Relaxed surfaces of Ga2TeSn (R3m)

Miller indices refer to the conventional cell with roughly a = 4.4 Å, c = 21.1 Å. A slab's termination, or an adsorbate's site, needn't be the most stable one. Unless it was free, the lattice is the bulk crystal's, which may come from another functional.

A (0001) slab (4 Ga, 2 Sn and 2 Te atoms), relaxed in r2SCAN+rVV10 with the first 4 atoms held:
8
Lattice="4.4093 0 0 -2.2046 3.8186 0 0 0 25.6233" pbc="T T F"
Sn 2.205 1.273 10.939
Ga 0 2.546 11.421
Te 0 2.546 14.202
Ga 0 0 15.374
Te 0 0 7.156
Ga 2.205 1.273 8.287
Sn 0 0 18.048
Ga 2.205 1.273 18.188

A (11-20) slab (14 Ga, 7 Sn and 7 Te atoms), relaxed in r2SCAN+rVV10:
28
Lattice="7.5069 0 0 -2.5899 7.1846 0 0 0 27.5079" pbc="T T F"
Sn 5.466 4.439 6.561
Te 2.646 0.927 7.335
Ga 3.202 3.571 7.691
Ga -2.376 6.826 7.655
Ga 6.109 3.777 9.133
Ga 4.111 0.181 9.45
Sn 6.524 1.179 9.365
Te 1.296 4.6 9.445
Ga -0.021 0.084 11.533
Sn 5.321 4.683 11.489
Te 2.585 1.013 11.618
Ga 2.839 3.794 11.611
Ga 4.118 0.236 13.754
Sn 6.589 1.091 13.754
Ga -1.309 3.673 13.754
Te 1.305 4.625 13.754
Te 2.585 1.013 15.89
Ga 2.839 3.794 15.897
Ga -0.021 0.084 15.974
Sn 5.321 4.683 16.019
Ga 4.111 0.181 18.058
Sn 6.524 1.179 18.143
Te 1.296 4.6 18.063
Ga 6.109 3.777 18.374
Ga 3.202 3.571 19.817
Ga -2.376 6.826 19.853
Te 2.646 0.927 20.173
Sn 5.466 4.439 20.946

A (01-15) slab (20 Ga, 10 Sn and 10 Te atoms), relaxed in r2SCAN+rVV10 with the first 16 atoms held:
40
Lattice="8.8186 0 0 -2.2046 9.5066 0 0 0 27.3854" pbc="T T F"
Ga 0 8.809 11.113
Ga 4.409 8.809 11.113
Sn 2.205 7.598 11.736
Sn 6.614 7.598 11.736
Ga 0 3.09 12.813
Ga 4.409 3.09 12.813
Te 2.205 1.368 12.974
Te 6.614 1.368 12.974
Ga 2.205 6.252 13.949
Ga 6.614 6.252 13.949
Sn 0 5.042 14.572
Sn 4.409 5.042 14.572
Ga 2.205 0.534 15.65
Ga 6.614 0.534 15.65
Te 2.205 8.318 15.811
Te 6.614 8.318 15.811
Ga 4.405 2.458 7.525
Te 2.206 6.11 7.479
Te 6.608 6.194 7.479
Ga 0.023 7.761 7.874
Ga 4.381 7.763 7.869
Sn 2.554 0.706 8.795
Sn 6.257 0.704 8.795
Ga -0.004 1.258 8.776
Ga 2.225 5.492 10.133
Ga 6.592 5.501 10.128
Te -0.004 3.769 10.16
Te 4.412 3.806 10.18
Ga -0.007 3.846 16.906
Ga 4.421 3.844 16.9
Sn 2.196 2.485 17.469
Sn 6.628 2.466 17.476
Ga 6.614 7.481 18.401
Ga 2.202 7.518 18.494
Te -0.016 5.891 18.702
Te 4.424 5.891 18.69
Ga 2.559 0.765 19.476
Ga 6.251 0.754 19.487
Sn -0.003 0.27 19.802
Sn 2.194 8.931 20.815

A (11-26) slab (14 Ga, 7 Sn and 7 Te atoms), relaxed in r2SCAN+rVV10 with the first 12 atoms held:
28
Lattice="7.6371 0 0 2.5457 8.3255 0 0 0 26.121" pbc="T T F"
Te 7.637 0.047 10.88
Sn 8.91 4.437 11.022
Ga 6.364 4.846 11.277
Ga 5.091 1.041 11.501
Te 6.364 7.205 12.75
Sn 5.091 3.27 12.892
Ga 2.546 3.679 13.148
Ga 3.819 8.199 13.371
Te 2.546 6.037 14.62
Sn 1.273 2.102 14.762
Ga 6.364 2.511 15.018
Ga 7.637 7.031 15.241
Sn 9.352 7.267 6.805
Te 7.43 1.802 7.308
Ga 6.977 7.015 7.944
Ga 5.375 3.112 8.335
Te 3.699 1.119 9.094
Sn 5.011 5.608 9.082
Ga 2.341 6.14 9.233
Ga 1.121 2.178 9.651
Te 6.414 4.89 16.41
Sn 4.983 0.966 16.64
Ga 2.364 1.351 17.036
Ga 3.977 5.929 17.211
Ga 8.612 5.686 18.04
Ga 9.35 8.191 18.178
Te 2.767 3.759 18.349
Sn 4.209 7.947 18.973
